Relaxed structures: amorphous SiO2/HfO2 with an oxide layer of 75% Ac and 25% Ta

Each slab has the added oxide between SiO2 below and HfO2 above. Learned potentials melted, quenched and relaxed it. DFT then relaxed only its middle, for up to 12 steps.

A slab (Ac6Hf24O110Si24Ta2), relaxed in r2SCAN:
166
Lattice="10.5 0 0 0 10.5 0 0 0 30" pbc="T T F"
O 9.397 2.346 5.309
O 0.727 4.237 5.342
O 8.346 4.826 5.316
Si 9.644 3.925 5.71
O 1.41 1.772 5.778
O 10.32 10.194 5.799
O 6.551 6.678 5.922
O 3.377 3.662 5.986
Si 10.37 1.303 6.095
Si 1.814 3.294 6.189
O 2.364 9.515 6.303
Si 7.235 5.285 6.432
O 4.699 8.564 6.527
O 6.019 4.172 6.577
O 4.219 6.012 6.847
Si 0.819 9.331 6.754
Si 5.361 7.169 6.914
Si 4.443 4.417 6.97
O 0.429 7.787 7.083
O 9.6 4.135 7.297
Si 3.451 9.07 7.432
O 9.992 1.498 7.676
O 1.483 3.366 7.787
O 7.773 5.666 7.942
O 2.749 7.837 8.269
O 0.869 9.965 8.254
Si 0.24 4.218 8.416
Si 1.226 7.245 8.431
O 5.928 7.349 8.442
O 4.053 10.207 8.434
O 4.112 3.984 8.494
O 0.948 5.666 8.527
Si 10.428 0.563 8.929
Si 7.288 6.666 9.111
O 4.961 1.745 9.479
O 8.132 7.977 9.515
O 9.037 10.384 9.488
O 6.426 3.732 9.598
Si 4.894 0.186 9.711
Si 4.872 3.296 9.7
O 6.387 10.043 9.709
O 0.885 7.854 9.941
O 10.448 3.946 9.959
Si 7.855 9.483 10.088
O 0.387 1.447 10.161
O 7.557 5.746 10.529
Si 10.123 2.677 10.906
Si 7.315 4.118 10.852
O 8.486 2.974 11.022
O 4.25 3.787 11.091
O 4.074 10.486 11.066
O 2.28 6.002 11.153
Si 1.662 7.446 11.355
O 7.894 9.32 11.721
O 2.829 8.456 12.007
O 6.55 3.978 12.29
O 0.162 2.637 12.378
Si 3.929 9.6 12.406
Si 4.88 3.918 12.605
O 0.579 7.375 12.579
O 5.476 9.114 12.697
O 6.857 0.993 12.928
Ac 1.467 4.687 12.884
Si 6.878 9.926 12.933
Ac 8.669 6.95 13.05
O 4.516 5.303 13.32
O 4.284 2.704 13.429
O 9.536 4.873 13.51
O 3.358 10.293 13.747
Ac 8.513 2.568 13.826
O 7.551 9.304 14.304
O 9.636 0.467 14.424
O 6.972 6.362 14.758
Ac 1.924 8.478 14.882
O 1.849 5.957 14.957
O 9.695 8.28 15.128
Hf 5.029 5.989 15.198
Si 8.95 9.747 15.155
O 4.115 7.633 15.317
Ac 3.977 1.56 15.423
O 6.428 2.559 15.532
O 1.286 3.47 15.576
O 3.784 4.324 15.885
Si 2.258 4.785 15.967
O 8.952 2.409 16.587
O 8.553 10.043 16.735
O 2.195 10.205 16.748
Ac 7.92 7.122 16.833
O 5.739 0.516 17.085
Ta 7.109 1.881 17.092
Hf 10.415 3.639 17.066
O 5.756 5.822 17.17
O 1.631 5.143 17.427
O 9.236 5.125 17.739
O 6.61 3.211 18.32
O 10.023 8.134 18.444
O 0.809 3.095 18.688
O 7.117 8.751 18.685
O 3.947 8.985 18.735
Hf 2.254 10.238 18.682
Hf 9.041 9.882 18.799
O 7.487 0.876 18.93
O 3.802 1.049 18.859
O 3.672 3.779 18.861
O 0.251 0.466 18.964
Hf 5.397 5.013 18.951
O 3.604 6.189 18.975
O 7.53 5.927 19.135
Hf 5.53 10.201 19.07
Ta 2.094 4.909 19.376
Si 9.028 5.199 19.502
O 0.191 5.634 19.501
O 8.91 3.659 20.091
O 1.856 8.704 20.093
Hf 0.177 7.582 20.318
Hf 3.759 7.689 20.343
Hf 0.335 2.042 20.381
Hf 3.835 2.402 20.391
Hf 7.271 2.371 20.379
Hf 7.202 7.633 20.437
O 5.593 3.564 20.581
O 8.98 8.821 20.603
O 5.572 1.022 20.748
O 5.489 6.305 20.7
O 5.532 8.827 20.681
O 2.057 1.017 20.797
O 2.043 3.591 20.769
O 9.036 1.181 20.894
O 8.954 6.242 20.897
O 2.078 6.301 20.875
O 0.27 2.199 22.5
O 3.776 2.196 22.498
O 7.276 2.197 22.499
O 3.775 7.447 22.51
O 7.276 7.449 22.512
O 0.268 7.451 22.513
O 0.278 4.924 22.706
O 3.778 4.922 22.702
O 7.279 4.922 22.704
O 0.277 10.171 22.699
O 3.777 10.169 22.696
O 7.278 10.169 22.699
Hf 2.027 0.785 22.982
Hf 5.529 0.784 22.982
Hf 9.027 0.787 22.984
Hf 2.027 6.037 22.996
Hf 5.529 6.036 22.995
Hf 9.027 6.04 22.999
Hf 0.278 3.448 24.088
Hf 3.778 3.447 24.084
Hf 7.279 3.446 24.087
Hf 0.276 8.704 24.094
Hf 3.777 8.702 24.091
Hf 7.277 8.702 24.093
O 2.026 2.154 24.452
O 5.527 2.153 24.454
O 9.026 2.154 24.459
O 2.031 4.594 24.518
O 5.528 4.593 24.517
O 9.029 4.595 24.52
O 2.025 7.408 24.466
O 5.526 7.407 24.467
O 9.025 7.408 24.474
O 2.029 9.849 24.512
O 5.526 9.849 24.513
O 9.028 9.851 24.515

A slab (Ac6Hf24O110Si24Ta2), relaxed in r2SCAN:
166
Lattice="10.5 0 0 0 10.5 0 0 0 30" pbc="T T F"
O 6.332 1.3 5.348
O 9.19 0.723 5.368
O 3.861 0.31 5.511
O 1.359 10.039 5.594
O 3.289 8.157 5.775
O 3.444 5.372 5.927
Si 7.74 1.018 6.122
Si 10.483 0.13 6.24
Si 4.929 1.329 6.201
Si 2.856 9.693 6.157
O 4.402 2.863 6.282
Si 3.821 6.833 6.554
O 5.456 6.79 6.571
O 7.414 4.981 6.841
O 1.947 3.514 6.927
Si 3.469 4.04 6.877
O 8.003 7.577 6.937
O 7.447 10.14 6.904
O 0.426 1.409 7.11
O 7.867 2.301 7.109
O 9.841 3.925 7.075
O 9.927 9.384 7.113
Si 6.879 6.454 7.266
Si 0.567 2.962 7.501
Si 8.284 3.799 7.536
Si 8.409 9.022 7.542
O 5.157 0.792 7.735
O 3.045 9.826 7.787
O 3.082 6.84 8.032
O 3.98 4.497 8.382
O 5.314 8.679 8.555
Si 4.472 10.071 8.561
O 6.716 6.516 8.885
O 0.556 2.949 9.119
O 8.104 3.951 9.128
O 8.279 9.181 9.134
Si 3.418 5.801 9.215
Si 5.685 7.5 9.63
O 3.058 2.262 9.714
O 5.795 2.649 9.864
O 4.567 0.19 10.068
O 2.176 5.463 10.13
O 4.463 6.621 10.163
Si 1.527 2.387 10.323
Si 4.47 1.838 10.412
Si 7.085 3.531 10.353
Si 8.082 8.524 10.573
O 8.925 7.149 10.696
O 6.478 8.225 10.856
O 1.06 1.005 11.033
O 6.519 4.896 11.095
O 7.914 2.757 11.53
O 1.633 3.414 11.579
Si 1.809 5.043 11.669
O 8.478 9.578 11.709
O 0.314 5.635 11.831
O 4.429 1.873 12.005
Si 9.514 6.474 12.053
O 2.667 9.738 12.231
Si 1.495 0.277 12.46
Si 6.819 5.208 12.657
O 2.85 5.346 12.812
O 8.391 5.579 12.809
Ac 4.906 10.06 12.878
O 9.754 7.683 13.09
Si 9.268 9.253 13.093
O 0.108 10.121 13.128
Si 7.654 2.604 13.158
O 6.023 6.441 13.345
O 6.561 3.843 13.497
O 7.067 1.201 13.581
O 1.874 1.226 13.699
O 8.983 3 14.025
Ac 3.301 3.137 13.965
O 8.319 9.311 14.372
O 0.999 3.895 14.653
O 4.129 8.34 14.665
O 4.495 0.917 14.823
Ta 5.065 6.871 14.966
Si 10.148 3.195 15.188
O 4.043 5.44 15.467
O 0.627 7.757 15.564
Ac 8.822 7.262 15.744
O 10.212 1.711 15.849
Ac 1.125 10.19 15.884
Ac 7.866 0.762 16.013
Ac 1.72 5.828 16.136
O 6.312 7.3 16.269
O 9.667 4.218 16.403
O 3.114 2.484 16.58
Ta 4.481 1.051 16.674
O 6.02 2.338 16.765
O 9.309 9.324 16.919
O 5.907 10.105 17.021
O 3.238 10.093 17.223
O 1.209 4.613 18.207
O 8.287 1.959 18.314
O 8.158 7.242 18.292
O 4.328 7.259 18.272
Hf 6.207 8.443 18.267
Hf 9.798 3.496 18.42
O 4.544 4.412 18.374
O 7.866 4.475 18.389
O 1.17 7.307 18.405
O 0.969 2.131 18.471
O 0.952 9.805 18.485
O 4.427 1.835 18.601
Hf 6.243 3.278 18.627
Hf 2.777 3.267 18.663
Hf 2.813 8.702 18.849
Hf 9.659 8.747 18.874
O 7.681 9.669 19.116
O 4.862 9.463 19.392
O 9.822 4.878 19.912
Hf 4.537 5.926 19.896
Hf 7.955 5.928 19.902
Hf 1.083 5.982 19.936
Hf 0.966 0.796 19.975
Hf 8.17 0.889 20.023
O 2.783 4.823 20.136
Hf 4.372 0.668 20.161
O 6.228 4.751 20.228
O 6.285 7.296 20.228
O 6.308 1.878 20.332
O 2.64 10.118 20.3
O 9.798 10.165 20.319
O 2.74 2.135 20.437
O 9.773 2.201 20.436
O 9.78 7.355 20.428
O 2.804 7.371 20.463
O 1.028 0.977 22.105
O 4.525 0.977 22.107
O 8.027 0.977 22.106
O 1.029 6.228 22.109
O 4.526 6.226 22.11
O 8.024 6.228 22.11
O 1.026 3.498 22.298
O 4.526 3.499 22.302
O 8.027 3.499 22.3
O 1.026 8.748 22.3
O 8.025 8.748 22.303
O 4.529 8.751 22.299
Hf 2.776 2.381 22.59
Hf 6.276 2.382 22.59
Hf 9.776 2.381 22.59
Hf 2.777 7.631 22.593
Hf 6.275 7.63 22.596
Hf 9.776 7.631 22.594
Hf 1.027 4.964 23.688
Hf 4.526 4.965 23.691
Hf 8.027 4.965 23.689
Hf 1.027 10.216 23.686
Hf 4.528 10.216 23.688
Hf 8.027 10.214 23.689
O 2.775 1.005 24.063
O 6.277 0.999 24.058
O 9.776 1.001 24.059
O 2.774 3.813 24.117
O 6.277 3.81 24.119
O 9.777 3.811 24.117
O 2.776 6.255 24.066
O 6.273 6.25 24.065
O 9.777 6.252 24.063
O 2.778 9.065 24.116
O 6.276 9.059 24.125
O 9.777 9.061 24.121

A slab (Ac6Hf24O110Si24Ta2), relaxed in r2SCAN:
166
Lattice="10.5 0 0 0 10.5 0 0 0 30" pbc="T T F"
O 3.067 4.83 5.372
O 4.667 7.1 5.44
O 5.625 4.54 5.492
O 2.52 8.545 5.567
O 5.421 1.825 5.753
O 1.335 2.779 5.782
O 0.708 10.421 5.825
Si 4.436 5.567 5.886
O 0.04 7.7 5.902
O 4.965 9.688 5.885
O 9.241 5.176 6.013
Si 4.02 8.399 6.177
O 3.071 0.876 6.274
O 7.597 3.036 6.251
Si 1.106 8.886 6.285
Si 1.522 1.25 6.388
Si 5.995 3.208 6.357
Si 2.011 4.146 6.414
Si 4.64 0.647 6.519
Si 10.241 6.297 6.68
O 1.077 5.396 6.868
Si 8.636 4.002 6.982
O 4.352 5.691 7.507
O 9.753 3.099 7.723
O 2.792 3.655 7.767
O 3.855 8.33 7.806
O 1.115 1.322 7.933
O 5.402 3.393 7.881
O 1.316 8.785 7.911
O 5.012 0.699 8.103
O 7.817 4.798 8.138
O 9.558 6.74 8.099
Si 4.153 4.334 8.366
Si 10.461 2.067 8.741
Si 2.661 8.774 8.829
Si 8.626 5.834 9.068
Si 4.602 0.391 9.641
O 9.444 1.118 9.581
O 3.099 10.157 9.606
O 2.37 7.494 9.777
O 0.744 2.983 9.864
O 4.363 4.396 9.934
O 7.913 6.996 10
O 9.072 4.816 10.245
O 4.675 1.815 10.444
O 5.485 9.855 10.523
O 6.853 3.53 10.734
Si 5.261 3.319 10.801
O 10.076 9.507 11.006
Si 9.586 0.533 11.107
Si 2.719 7.179 11.32
O 4.251 7.668 11.448
Si 0.588 2.932 11.47
Si 8.253 4.159 11.604
Si 7.969 7.084 11.636
O 0.374 1.324 11.793
O 2.661 5.641 11.8
Si 5.366 8.806 11.782
O 8.24 0.83 11.971
O 6.836 8.177 12.016
O 9.824 3.66 12.106
O 1.576 8.008 12.132
O 2.018 3.173 12.232
O 4.622 3.722 12.267
O 7.664 5.593 12.265
Si 0.059 8.65 12.336
O 9.387 7.509 12.362
Si 3.115 4.335 12.647
O 7.684 3.214 13
O 4.765 9.483 13.131
Ac 2.438 0.427 13.342
Si 7.663 1.61 13.312
O 0.305 9.675 13.532
O 6.15 1.365 13.896
O 5.447 6.831 14.025
O 3.272 4.514 14.211
Ac 6.063 4.559 14.502
O 8.476 1.108 14.627
O 2.91 8.9 14.8
Ta 4.843 8.28 14.883
O 2.008 1.495 15.28
O 6.299 9.251 15.5
O 7.976 5.493 15.722
Hf 6.662 0.767 15.848
O 10.291 3.421 16.011
O 1.443 6.363 16.128
Ac 10.322 0.908 16.207
Ta 1.898 8.1 16.223
O 0.212 8.865 16.227
Ac 2.152 4.018 16.348
O 6.977 2.836 16.386
O 4.251 7.421 16.494
O 4.8 4.614 16.786
Hf 8.688 4.045 16.922
Ac 8.656 7.566 16.878
O 7.998 0.024 17.19
O 5.231 1.097 17.234
Hf 5.446 3.049 17.931
O 2.405 8.795 17.883
O 9.537 5.553 17.974
O 9.217 2.208 18.155
Hf 5.095 6.153 18.242
O 6.641 7.569 18.192
O 6.883 4.854 18.262
O 3.382 2.73 18.37
O 3.119 5.715 18.619
O 0.516 0.378 18.888
Hf 7.689 0.671 19.087
O 1.001 3.98 19.084
Ac 3.482 0.218 19.17
O 0.263 7.612 19.254
O 6.748 2.432 19.452
Hf 2.475 7.538 19.542
O 4.394 8.072 19.476
O 8.413 9.138 19.621
O 4.932 4.142 19.739
O 5.961 10.243 19.727
Hf 10.452 2.317 19.773
Hf 10.289 5.596 19.817
Hf 2.918 4.012 19.968
Hf 6.559 8.273 20.014
Hf 10.444 9.474 20.141
O 9.102 3.825 20.244
Hf 7.14 4.485 20.199
O 5.85 6.327 20.449
O 1.911 9.174 20.534
O 9.069 0.948 20.597
O 1.931 2.05 20.583
O 8.561 6.284 20.608
O 1.768 5.95 20.664
O 0.074 4.923 22.227
O 3.571 4.921 22.228
O 7.071 4.922 22.226
O 0.073 10.173 22.225
O 3.572 10.171 22.226
O 7.073 10.172 22.223
O 0.074 2.2 22.419
O 3.574 2.199 22.42
O 7.073 2.199 22.419
O 0.074 7.449 22.42
O 3.573 7.447 22.423
O 7.074 7.448 22.419
Hf 1.823 1.086 22.71
Hf 5.323 1.086 22.709
Hf 8.824 1.086 22.708
Hf 1.822 6.335 22.712
Hf 5.323 6.335 22.711
Hf 8.824 6.335 22.71
Hf 0.074 3.671 23.809
Hf 3.574 3.67 23.811
Hf 7.073 3.671 23.81
Hf 0.074 8.922 23.81
Hf 3.574 8.921 23.81
Hf 7.074 8.921 23.807
O 1.824 2.524 24.234
O 5.323 2.525 24.234
O 8.823 2.524 24.233
O 1.821 4.966 24.186
O 5.323 4.967 24.186
O 8.823 4.964 24.183
O 1.823 7.774 24.235
O 5.325 7.776 24.233
O 8.823 7.774 24.235
O 1.821 10.216 24.183
O 5.324 10.216 24.183
O 8.822 10.215 24.18

A slab (Ac6Hf24O110Si24Ta2), relaxed in r2SCAN:
166
Lattice="10.5 0 0 0 10.5 0 0 0 30" pbc="T T F"
O 4.816 9.271 5.24
O 5.303 1.534 5.366
O 2.946 6.941 5.463
O 7.318 10.379 5.451
O 1.127 8.597 5.554
O 5.71 4.229 5.667
Si 5.718 0.02 5.814
O 1.994 0.681 5.883
O 5.503 6.865 5.948
O 0.053 6.23 6.03
Si 4.252 7.87 5.956
Si 1.434 7.113 6.149
Si 5.011 2.874 6.248
O 3.381 3.003 6.214
O 7.854 5.862 6.166
O 9.991 10.393 6.157
O 0.699 2.908 6.323
O 8.59 2.023 6.441
Si 1.025 9.971 6.382
Si 8.499 0.38 6.463
Si 6.28 5.552 6.454
Si 2.096 2.129 6.639
Si 9.253 5.872 6.998
Si 9.8 2.844 7.17
O 5.594 0.103 7.437
O 3.852 8.416 7.423
O 9.397 4.352 7.537
O 5.571 2.79 7.793
O 1.685 7.072 7.768
O 1.512 9.627 7.912
O 8.112 10.235 7.906
O 6.005 5.307 8.055
O 2.183 1.842 8.244
O 9.069 6.907 8.261
Si 2.499 8.381 8.304
O 10.091 1.973 8.507
Si 6.66 10.375 8.618
Si 5.738 3.947 8.931
O 6.252 8.921 9.244
Si 1.025 2.252 9.289
O 4.137 4.016 9.395
O 1.516 3.817 9.769
O 6.77 0.901 9.854
Si 9.275 6.904 9.916
O 2.478 8.364 9.932
O 6.725 3.77 10.104
O 10.324 8.141 10.064
Si 2.898 4.448 10.202
O 0.99 1.467 10.648
O 7.818 7.268 10.597
Si 6.543 8.267 10.69
O 9.753 5.629 10.784
Si 1.155 8.372 10.943
O 9.093 0.272 11.03
O 5.282 7.33 11.124
Si 7.484 0.523 11.285
O 3.208 5.512 11.306
Si 0.058 0.569 11.631
O 6.863 9.532 11.691
O 0.955 9.74 11.782
O 1.266 7.212 12.034
Ac 7.707 4.396 12.134
Si 4.529 6.288 12.123
O 7.309 1.682 12.363
O 0.888 3.813 12.616
O 5.488 5.189 12.74
Ta 0.495 5.692 12.896
O 10.365 1.422 12.988
O 3.751 7.138 13.235
O 9.287 5.763 13.554
Si 0.721 2.635 13.773
O 1.992 2.059 14.503
O 7.655 4.066 14.64
O 1.168 5.807 14.552
Ac 7.976 1.536 14.788
Si 4.011 7.197 14.834
O 10.149 3.157 14.891
O 5.57 7.494 15.209
O 3.246 8.489 15.473
O 3.586 5.877 15.652
O 6.847 9.983 15.665
Hf 9.362 4.953 15.761
O 9.691 0.425 15.902
Ac 5.744 4.699 15.905
O 9.698 6.879 16.116
Hf 5.074 9.364 16.13
O 4.094 0.669 16.54
O 6.307 2.217 16.473
Ac 1.224 1.363 16.717
Ac 1.583 6.836 16.836
Ac 8.777 8.967 16.864
O 7.842 4.913 17.147
Si 5.029 1.767 17.331
O 0.245 4.493 17.297
O 0.723 9.248 17.425
O 4.328 3.233 17.596
O 5.195 8.808 17.974
O 10.187 0.775 18.841
O 5.266 0.946 18.765
O 5.702 5.713 18.936
O 2.424 5.662 19.004
O 2.353 0.382 19.072
O 2.166 3.153 19.068
Hf 7.664 4.699 19.136
O 2.369 8.369 19.081
O 9.407 5.937 19.222
O 9.389 8.805 19.253
Ta 0.663 9.527 19.333
Hf 4 9.629 19.345
Hf 4.038 4.267 19.383
Hf 0.473 4.353 19.395
O 9.074 3.288 19.464
O 6.253 3.329 19.686
Hf 9.486 1.588 20.517
Hf 5.789 1.677 20.626
Hf 2.267 1.779 20.599
Hf 2.375 6.929 20.622
Hf 5.847 6.89 20.637
O 7.356 8.106 20.595
Hf 9.193 7.277 20.655
O 4.238 8.116 20.674
O 4.01 2.847 20.8
O 0.647 8.122 20.805
O 0.559 2.849 20.911
O 7.614 0.832 20.952
O 0.64 0.264 21.078
O 4.169 0.303 21.05
O 0.772 5.559 21.061
O 4.07 5.56 21.081
O 7.565 5.58 21.052
O 2.366 1.508 22.723
O 5.862 1.504 22.724
O 9.367 1.503 22.729
O 2.369 6.758 22.731
O 5.864 6.754 22.733
O 9.364 6.753 22.733
O 2.361 4.231 22.925
O 5.862 4.23 22.925
O 9.367 4.227 22.924
O 2.362 9.482 22.928
O 5.865 9.477 22.923
O 9.364 9.478 22.92
Hf 0.613 0.094 23.21
Hf 4.115 0.092 23.211
Hf 7.613 0.093 23.21
Hf 0.614 5.342 23.218
Hf 4.113 5.344 23.218
Hf 7.616 5.343 23.215
Hf 2.363 2.755 24.31
Hf 5.862 2.756 24.308
Hf 9.364 2.757 24.311
Hf 2.363 8.008 24.315
Hf 5.865 8.005 24.315
Hf 9.364 8.01 24.312
O 0.621 1.462 24.683
O 4.115 1.462 24.682
O 7.607 1.465 24.68
O 0.612 3.902 24.743
O 4.11 3.902 24.739
O 7.615 3.904 24.735
O 0.62 6.714 24.687
O 4.114 6.711 24.692
O 7.616 6.713 24.689
O 0.61 9.155 24.737
O 4.115 9.151 24.736
O 7.615 9.155 24.736

A slab (Ac6Hf24O110Si24Ta2), relaxed in r2SCAN:
166
Lattice="10.5 0 0 0 10.5 0 0 0 30" pbc="T T F"
O 3.835 1.949 5.347
O 5.42 7.312 5.346
O 4.566 9.791 5.429
O 7.179 9.641 5.507
O 4.214 4.76 5.594
O 2.009 0.063 5.78
O 0.617 8.298 5.837
O 9.753 10.49 5.839
O 2.869 7.014 5.885
Si 5.799 8.831 5.912
Si 3.579 0.453 5.99
O 0.619 5.64 5.973
Si 4.319 6.324 6.089
O 7.817 1.751 6.196
Si 3.627 3.347 6.193
Si 8.202 0.136 6.319
Si 0.658 9.84 6.335
O 2.006 3.444 6.37
Si 1.352 7.005 6.433
O 9.778 3.491 6.481
Si 0.667 4.243 6.803
Si 8.435 2.931 7.181
O 5.976 8.555 7.505
O 3.978 0.544 7.568
O 4.425 3.103 7.588
O 7.401 4.099 7.704
O 4.625 6.351 7.692
O 0.725 9.852 7.944
O 8.092 10.269 7.914
O 1.272 7.04 8.067
Si 4.677 1.736 8.427
O 0.771 4.534 8.402
O 8.822 2.155 8.548
Si 5.634 7.336 8.518
O 6.238 1.427 8.751
O 9.247 5.852 8.831
Si 7.788 0.97 8.962
Si 7.812 5.09 8.957
Si 0.373 5.994 8.999
O 6.863 6.361 8.967
O 1.557 1.461 9.36
Si 1.304 10.344 9.379
O 2.729 9.584 9.69
O 4.888 7.901 9.839
O 4.148 1.77 9.987
O 7.526 4.235 10.292
O 8.2 0.407 10.398
O 0.699 6.365 10.517
Si 3.963 9.025 10.569
O 0.212 10.1 10.559
Si 1.328 2.307 10.744
O 2.157 3.731 10.678
O 5.153 10.116 10.966
O 10.226 2.109 11.097
O 4.95 4.173 11.074
Si 9.592 0.583 11.283
Si 5.022 1.222 11.26
O 6.396 2.064 11.421
Si 6.493 3.721 11.443
Si 3.398 4.384 11.562
O 3.256 5.973 11.681
O 9.429 7.855 11.879
O 1.986 1.526 12.007
Si 0.039 6.732 11.973
O 3.374 8.518 11.977
O 9.848 5.373 12.567
Ac 7.355 8.503 12.613
O 9.029 0.154 12.729
O 4.374 1.304 12.757
Si 2.934 7.142 12.778
O 7.066 4.163 12.851
O 3.222 3.672 13.014
O 1.293 7.096 13.009
Si 2.972 2.068 13.17
Ta 8.669 4.873 13.953
O 9.355 3.105 14.137
O 7.477 6.506 14.072
O 3.715 7.094 14.156
O 2.527 1.709 14.619
O 6.368 9.395 14.553
Ac 7.986 1.236 14.699
O 9.72 5.394 15.43
O 6.988 3.452 15.492
O 1.545 9.382 15.484
Ac 3.833 10.26 15.643
Ac 5.682 6.997 15.704
O 9.883 1.121 16.029
Ac 0.797 3.141 15.951
Ac 1.046 7.045 16.093
O 2.212 4.996 16.516
O 4.846 4.915 16.741
O 4.932 1.76 16.85
O 3.883 8.063 16.848
Hf 0.592 10.326 16.871
Ta 5.854 3.37 16.956
O 2.243 1.024 17.14
O 9.763 8.79 17.076
O 10.038 3.531 18.162
O 7.23 3.372 18.296
Hf 3.143 4.941 18.285
O 7.316 6.58 18.341
O 7.211 9.643 18.313
O 9.885 6.441 18.449
O 2.005 6.699 18.447
O 1.684 9.397 18.42
O 2.119 3.14 18.454
O 4.322 10.145 18.499
Hf 8.619 8.241 18.62
Hf 3.513 1.552 18.724
Hf 3.461 8.265 18.831
O 4.65 3.419 18.864
Hf 8.748 4.84 18.858
O 4.48 6.301 19.063
O 10.414 1.097 19.36
Hf 0.688 2.988 19.841
Hf 6.091 10.082 19.894
O 10.081 8.441 20.043
Hf 6.281 2.837 20.11
Hf 0.767 6.538 20.051
Hf 6.138 6.704 20.06
Hf 0.835 10.024 20.095
O 4.984 1.317 20.181
O 4.982 8.406 20.229
O 2.1 4.871 20.348
O 2.243 1.285 20.402
O 10.003 4.73 20.403
O 7.205 4.817 20.446
O 7.462 1.291 20.483
O 7.474 8.24 20.489
O 2.174 8.207 20.566
O 1.009 3.031 22.145
O 6.255 3.047 22.144
O 1.013 6.534 22.147
O 6.258 6.537 22.145
O 1.006 10.04 22.14
O 6.256 10.035 22.137
O 3.533 3.041 22.344
O 8.783 3.041 22.339
O 3.536 6.538 22.34
O 8.788 6.535 22.334
O 3.533 10.04 22.332
O 8.78 10.036 22.343
Hf 2.418 1.289 22.626
Hf 7.671 1.289 22.626
Hf 2.42 4.789 22.631
Hf 7.667 4.789 22.629
Hf 2.421 8.29 22.624
Hf 7.67 8.284 22.625
Hf 5.004 3.041 23.73
Hf 10.254 3.036 23.728
Hf 5.006 6.54 23.73
Hf 10.254 6.535 23.727
Hf 5.004 10.038 23.72
Hf 10.256 10.036 23.725
O 1.047 1.284 24.099
O 6.297 1.29 24.093
O 1.047 4.784 24.101
O 6.298 4.792 24.104
O 1.048 8.291 24.094
O 6.298 8.289 24.097
O 3.857 1.287 24.151
O 9.107 1.29 24.153
O 3.857 4.792 24.161
O 9.106 4.789 24.155
O 3.857 8.293 24.151
O 9.107 8.282 24.153
